Relaxed surfaces of Cr4C3N (Fmm2)

Miller indices refer to the conventional cell with roughly a = 5.4 Å, b = 5.2 Å, c = 9.3 Å. A slab's termination, or an adsorbate's site, needn't be the most stable one. Unless it was free, the lattice is the bulk crystal's, which may come from another functional.

A (001) slab (9 C, 12 Cr and 3 N atoms), relaxed in r2SCAN with the first 10 atoms held:
24
Lattice="3.7304 0 0 -0.1446 3.7276 0 0 0 28.2411" pbc="T T F"
C 2.769 0.924 11.794
C 0.816 2.803 11.794
Cr 0.898 0.934 12.574
Cr 2.687 2.794 12.574
C 0 0 14.115
N 1.793 1.864 14.127
Cr 1.865 0 14.891
Cr -0.072 1.864 14.891
C 2.754 0.939 16.447
C 0.832 2.788 16.447
C 0.85 2.771 7.276
Cr 0.872 0.931 7.968
Cr 2.689 2.82 7.968
C 1.816 1.841 9.432
N 3.708 0.021 9.462
Cr 1.868 0 10.237
Cr -0.072 1.861 10.237
Cr 0.891 0.926 17.241
Cr 2.695 2.802 17.241
C 1.793 1.864 18.738
N 0 0 18.831
Cr 1.865 0 19.521
Cr -0.072 1.864 19.521
C 1.793 1.863 20.289

A (001) slab (9 C, 12 Cr and 3 N atoms), relaxed in r2SCAN with the first 8 atoms held:
24
Lattice="3.7304 0 0 -0.1446 3.7276 0 0 0 26.7001" pbc="T T F"
N 0 0 11.806
C 1.793 1.864 11.794
Cr 1.865 0 12.57
Cr -0.072 1.864 12.57
C 2.769 0.924 14.126
C 0.816 2.803 14.126
Cr 0.898 0.934 14.906
Cr 2.687 2.794 14.906
C 0 0 7.287
N 1.793 1.864 7.278
Cr 1.865 0 7.895
Cr -0.072 1.864 7.895
C 2.755 0.938 9.487
C 0.831 2.789 9.487
Cr 0.896 0.931 10.25
Cr 2.69 2.796 10.25
C 0 0 16.448
N 1.793 1.864 16.463
Cr 1.865 0 17.222
Cr -0.072 1.864 17.222
C 2.761 0.933 18.83
C 0.825 2.795 18.83
Cr 0.896 0.931 19.452
Cr 2.69 2.796 19.452

A (111) slab (9 C, 12 Cr and 3 N atoms), relaxed in r2SCAN with the first 8 atoms held:
24
Lattice="3.7304 0 0 -1.7929 5.013 0 0 0 23.2204" pbc="T T F"
C 0.816 1.118 10.605
N 1.793 3.633 10.6
Cr 2.687 1.846 10.886
Cr -0.072 4.343 10.885
C 2.625 0.431 12.321
C -0.145 2.929 12.326
Cr 0.754 1.152 12.62
Cr 1.721 3.65 12.615
C 0.995 2.468 7.174
N -1.712 5.006 7.211
Cr 1.837 0.729 7.457
Cr -0.949 3.248 7.458
C 2.752 1.823 8.86
C -0.001 4.315 8.88
Cr 3.66 0.025 9.138
Cr 0.889 2.536 9.138
N 1.652 2.245 14.071
C -1.117 4.745 14.075
Cr -0.205 2.951 14.348
Cr 2.555 0.459 14.353
C 0.704 4.05 15.837
C -0.256 1.536 15.854
Cr 1.581 2.273 15.968
Cr -1.185 4.773 15.985

A (101) slab (15 C, 20 Cr and 5 N atoms), relaxed in r2SCAN with the first 16 atoms held:
40
Lattice="5.1723 0 0 0 5.3744 0 0 0 24.3791" pbc="T T F"
N 0 0.006 10.249
C 2.586 2.693 10.237
C 2.586 5.37 10.243
C 0 2.682 10.255
Cr 1.296 2.691 11.8
Cr 3.877 2.691 11.8
Cr 1.293 5.37 11.796
Cr 3.879 5.37 11.796
C 0 1.348 12.565
C 2.586 1.337 12.583
C 0 4.025 12.571
N 2.586 4.035 12.577
Cr 1.29 1.346 14.128
Cr 3.882 1.346 14.128
Cr 1.293 4.025 14.124
Cr 3.879 4.025 14.124
Cr 1.3 5.374 7.249
Cr 3.873 5.374 7.249
Cr 1.299 2.689 7.256
Cr 3.874 2.689 7.256
C 0 4.033 7.843
C 0 1.342 7.857
N 2.586 1.345 7.861
C 2.586 4.032 7.902
Cr 1.293 1.34 9.472
Cr 3.88 1.34 9.472
Cr 1.289 4.036 9.478
Cr 3.883 4.036 9.478
C 2.586 0.001 14.876
N 0 2.692 14.873
C 2.586 2.684 14.882
C 0 5.366 14.897
Cr 1.301 0.017 16.48
Cr 3.871 0.017 16.48
Cr 1.3 2.676 16.462
Cr 3.872 2.676 16.462
C 0 4.039 17.005
C 0 1.344 17.077
N 2.586 1.351 17.144
C 2.586 4.023 17.087

A (012) slab (18 C, 24 Cr and 6 N atoms), relaxed in r2SCAN with the first 16 atoms held:
48
Lattice="5.3768 0 0 2.6884 6.9577 0 0 0 23.2254" pbc="T T F"
Cr 2.688 3.038 10.608
Cr 5.377 3.042 10.605
Cr 4.033 6.512 10.6
Cr 6.721 6.512 10.6
C 1.333 1.556 10.891
C 4.043 1.556 10.891
C 2.688 5.032 10.887
N 5.377 5.04 10.896
Cr 2.688 1.119 12.334
Cr 5.377 1.115 12.338
Cr 4.033 4.59 12.329
Cr 6.721 4.59 12.329
N 2.688 3.117 12.626
C 5.377 3.109 12.617
C 4.043 6.592 12.621
C 6.71 6.592 12.621
Cr 1.366 3.405 7.246
Cr 4.011 3.405 7.246
Cr 2.688 6.88 7.243
Cr 5.377 6.894 7.237
C 5.377 1.945 7.347
N 2.688 1.936 7.425
C 4.044 5.428 7.376
C 6.71 5.428 7.376
Cr 1.342 1.486 8.863
Cr 4.035 1.486 8.863
Cr 2.688 4.982 8.874
Cr 5.377 4.967 8.872
N 5.377 0.011 9.149
C 5.377 6.954 9.148
C 1.354 3.481 9.156
C 4.023 3.481 9.156
Cr 1.339 2.666 14.079
Cr 4.038 2.666 14.079
Cr 2.688 6.142 14.082
Cr 5.377 6.153 14.085
C 2.688 1.192 14.323
C 4.025 4.661 14.34
C 6.729 4.661 14.34
N 5.377 1.179 14.356
Cr 1.349 0.697 15.755
Cr 4.028 0.697 15.755
Cr 2.688 4.165 15.775
Cr 5.377 4.206 15.777
C 1.297 2.811 16.047
C 4.08 2.811 16.047
C 2.688 6.269 16.046
N 5.377 6.341 16.028

A (113) slab (15 C, 20 Cr and 5 N atoms), relaxed in r2SCAN with the first 16 atoms held:
40
Lattice="3.7304 0 0 -1.6483 7.2746 0 0 0 25.6154" pbc="T T F"
Cr 0.072 1.926 10.717
Cr -0.754 5.571 10.723
N 0 0.004 11.322
C -0.816 3.643 11.312
Cr 1.865 0.493 11.909
Cr 1.043 4.135 11.918
C 0.961 2.199 12.514
C 0.145 5.839 12.505
Cr 2.832 2.706 13.107
Cr 2.01 6.335 13.101
C 2.769 0.778 13.696
N 1.937 4.414 13.706
Cr 0.898 1.27 14.302
Cr 0.072 4.903 14.294
C 0 2.974 14.889
C -0.832 6.609 14.898
Cr 2.891 2.592 7.323
Cr 2.046 6.231 7.305
C 2.88 0.676 7.636
C 2.054 4.311 7.617
Cr 1.045 1.172 8.353
Cr 0.217 4.787 8.362
N 0.155 2.875 8.902
C -0.66 6.503 8.88
Cr 2.018 3.372 9.521
Cr 1.192 7.014 9.528
C 1.933 1.429 10.119
C 1.104 5.064 10.129
Cr 1.867 3.475 15.479
Cr 1.059 7.118 15.482
N 1.815 1.533 16.007
C 0.99 5.178 16.086
Cr -0.038 2.044 16.687
Cr -0.901 5.683 16.702
C 3.644 0.193 17.218
C 2.706 3.679 17.47
Cr 1.8 0.599 17.782
Cr 0.835 4.45 17.893
C 1.896 2.625 18.029
N 0.234 6.037 18.361

A (311) slab (21 C, 28 Cr and 7 N atoms), relaxed in r2SCAN with the first 24 atoms held:
56
Lattice="5.324 0 0 -1.5554 7.295 0 0 0 25.2603" pbc="T T F"
N 1.262 3.089 10.483
C 0.479 6.736 10.472
Cr 4.602 2.742 10.621
Cr 3.815 6.391 10.62
C -0.005 0.993 11.314
C -0.778 4.642 11.325
Cr 3.343 0.636 11.456
Cr 2.558 4.29 11.453
C 3.29 2.533 12.138
N 2.518 6.181 12.15
Cr 1.302 2.189 12.286
Cr 0.534 5.834 12.287
C 2.034 0.439 12.991
C 1.252 4.085 12.98
Cr 0.046 0.087 13.119
Cr -0.725 3.728 13.122
N 0.006 1.978 13.816
C -0.778 5.625 13.804
Cr 3.346 1.631 13.953
Cr 2.558 5.281 13.952
C 2.508 7.178 14.647
C 3.29 3.531 14.657
Cr 1.302 3.179 14.786
Cr 0.531 6.82 14.788
N 2.48 4.452 7.279
Cr 1.278 0.15 7.435
Cr 0.744 4.01 7.391
C 2.702 1.491 7.64
C 1.37 2.092 7.788
C 0.442 5.81 7.981
Cr 4.616 1.807 8.157
Cr 3.791 5.365 8.157
N 5.23 0.01 8.728
C -0.734 3.64 8.784
Cr 2.578 3.31 8.949
Cr 1.744 6.988 8.956
C 3.295 1.571 9.7
C 2.505 5.22 9.674
Cr 1.286 1.192 9.793
Cr 0.529 4.851 9.789
C 2.045 1.421 15.464
N 1.276 5.075 15.47
Cr 0.039 1.071 15.623
Cr -0.728 4.717 15.632
C -0.01 2.986 16.345
Cr 2.543 6.267 16.448
C -0.795 6.638 16.356
Cr 3.332 2.613 16.459
N 4.096 0.888 17.132
C 3.327 4.52 17.15
Cr 1.354 4.141 17.249
Cr 2.133 0.49 17.258
C 1.873 2.334 17.908
C 1.106 5.967 17.913
Cr 0.09 1.995 17.968
Cr -0.704 5.696 17.997

A (102) slab (18 C, 24 Cr and 6 N atoms), relaxed in r2SCAN with the first 18 atoms held:
48
Lattice="5.1723 0 0 -2.5861 7.111 0 0 0 24.8222" pbc="T T F"
C 0 4.58 10.645
C 2.586 4.564 10.659
Cr 1.293 1.521 11.235
Cr 3.879 1.521 11.235
N 0 0.004 11.536
C 0 7.108 11.527
Cr -1.29 4.066 12.121
Cr 1.29 4.066 12.121
C 0 2.531 12.418
C 2.586 2.547 12.404
Cr -1.293 6.599 12.994
Cr 1.293 6.599 12.994
N 0 5.083 13.296
C 2.586 5.075 13.287
Cr 1.296 2.034 13.881
Cr 3.877 2.034 13.881
C 0 0.515 14.163
C 2.586 0.498 14.178
C 2.586 7.1 7.51
Cr -1.284 5.55 7.843
Cr 1.284 5.55 7.843
N 0 4.198 8.051
C 2.586 4.214 8.089
Cr 1.3 0.988 8.666
Cr 3.872 0.988 8.666
C 0 6.649 8.918
C 2.586 6.633 8.966
Cr -1.286 3.553 9.441
Cr 1.286 3.553 9.441
C 0 2.018 9.739
N 2.586 2.065 9.724
Cr -1.286 6.105 10.374
Cr 1.286 6.105 10.374
Cr -1.289 4.571 14.75
Cr 1.289 4.571 14.75
N 2.586 3.054 15.01
C 0 3.055 15.059
Cr 1.285 0.006 15.666
Cr 3.887 0.006 15.666
C 0 5.552 15.996
C 2.586 5.595 15.994
Cr 1.318 2.497 16.473
Cr 3.854 2.497 16.473
C 2.586 1.05 16.615
N 0 1.185 16.736
Cr -1.349 4.928 17.292
Cr 1.349 4.928 17.292
C 2.586 3.548 17.592

A (115) slab (21 C, 28 Cr and 7 N atoms), relaxed in r2SCAN with the first 24 atoms held:
56
Lattice="3.7304 0 0 -1.5037 10.4163 0 0 0 25.2537" pbc="T T F"
Cr 2.01 3.679 10.471
Cr -0.609 8.893 10.478
C 1.937 1.665 10.609
C -0.672 6.882 10.61
Cr 0.072 2.012 11.303
Cr 1.187 7.223 11.313
C 1.106 5.202 11.45
N 0 0.003 11.452
Cr 1.865 0.345 12.136
Cr -0.754 5.559 12.144
C 2.914 3.547 12.276
C 0.289 8.746 12.274
Cr 1.043 3.888 12.978
Cr 2.154 9.093 12.969
C 0.961 1.867 13.115
N 2.082 7.084 13.118
Cr 2.832 2.224 13.809
Cr 0.217 7.426 13.801
C 2.769 0.213 13.941
C 0.145 5.412 13.939
Cr 0.898 0.553 14.643
Cr 2.01 5.759 14.634
N 1.937 3.75 14.783
C -0.687 8.948 14.78
Cr 1.11 5.128 7.291
Cr -1.456 10.326 7.267
C 1.067 3.313 7.352
C 2.162 8.5 7.35
Cr 2.941 3.441 8.002
Cr 0.323 8.636 8.015
C 2.884 1.427 8.094
N 0.31 6.64 8.147
Cr 1.034 1.83 8.812
Cr 2.156 7.024 8.805
C 2.102 5.006 8.911
C -0.519 10.227 8.911
Cr 2.827 0.146 9.635
Cr 0.215 5.355 9.631
N 0.143 3.325 9.798
C 1.252 8.526 9.795
Cr 0.068 4.102 15.449
C 0.019 2.079 15.549
Cr 1.207 9.314 15.489
C 1.131 7.285 15.595
Cr 1.874 2.433 16.29
Cr -0.73 7.635 16.329
N 1.874 0.471 16.514
C 2.869 5.605 16.493
Cr 0.023 0.787 17.073
Cr 0.991 5.94 17.128
C 2.199 9.276 17.278
C 0.984 3.83 17.462
C 0.216 2.632 17.781
Cr 2.837 4.245 17.866
Cr 0.355 9.192 17.86
N 0.422 7.445 17.997

A (110) slab (18 C, 24 Cr and 6 N atoms), relaxed in r2SCAN:
48
Lattice="3.7304 0 0 0 9.3074 0 0 0 25.4666" pbc="T T F"
C 2.935 6.993 7.175
Cr 1.023 7.721 7.222
C 1.787 0.02 8.02
N 1.869 4.671 8.146
Cr 3.652 5.437 8.106
Cr 3.662 0.719 8.178
C 0.701 2.315 8.982
Cr 2.576 3.119 9.009
C 0.88 6.985 8.99
Cr 2.746 7.759 9.007
N 3.593 0.005 9.939
Cr 1.71 0.777 9.934
Cr 1.732 5.421 9.933
C 3.587 4.651 9.952
Cr 0.715 3.098 10.849
C 2.589 2.34 10.851
C 2.647 6.98 10.886
Cr 0.777 7.76 10.872
C 1.647 -0.001 11.795
Cr 3.507 0.776 11.805
N 1.66 4.664 11.811
Cr 3.515 5.426 11.806
C 0.648 2.33 12.731
Cr 2.517 3.112 12.725
C 0.712 6.984 12.736
Cr 2.573 7.766 12.741
N 3.43 0.011 13.655
Cr 1.574 0.773 13.661
C 3.443 4.653 13.671
Cr 1.583 5.43 13.662
C 2.442 2.326 14.58
Cr 0.582 3.107 14.595
C 2.5 6.994 14.616
Cr 0.645 7.751 14.617
Cr 3.358 0.768 15.534
N 1.497 4.659 15.527
Cr 3.38 5.43 15.533
C 1.502 9.305 15.514
C 0.479 2.331 16.477
Cr 2.344 3.105 16.459
C 0.658 6.969 16.485
Cr 2.514 7.773 16.458
N 3.22 0.018 17.32
Cr 1.428 5.372 17.288
Cr 1.437 0.783 17.36
C 3.303 4.673 17.447
Cr 0.337 3.067 18.245
C 2.154 2.339 18.292
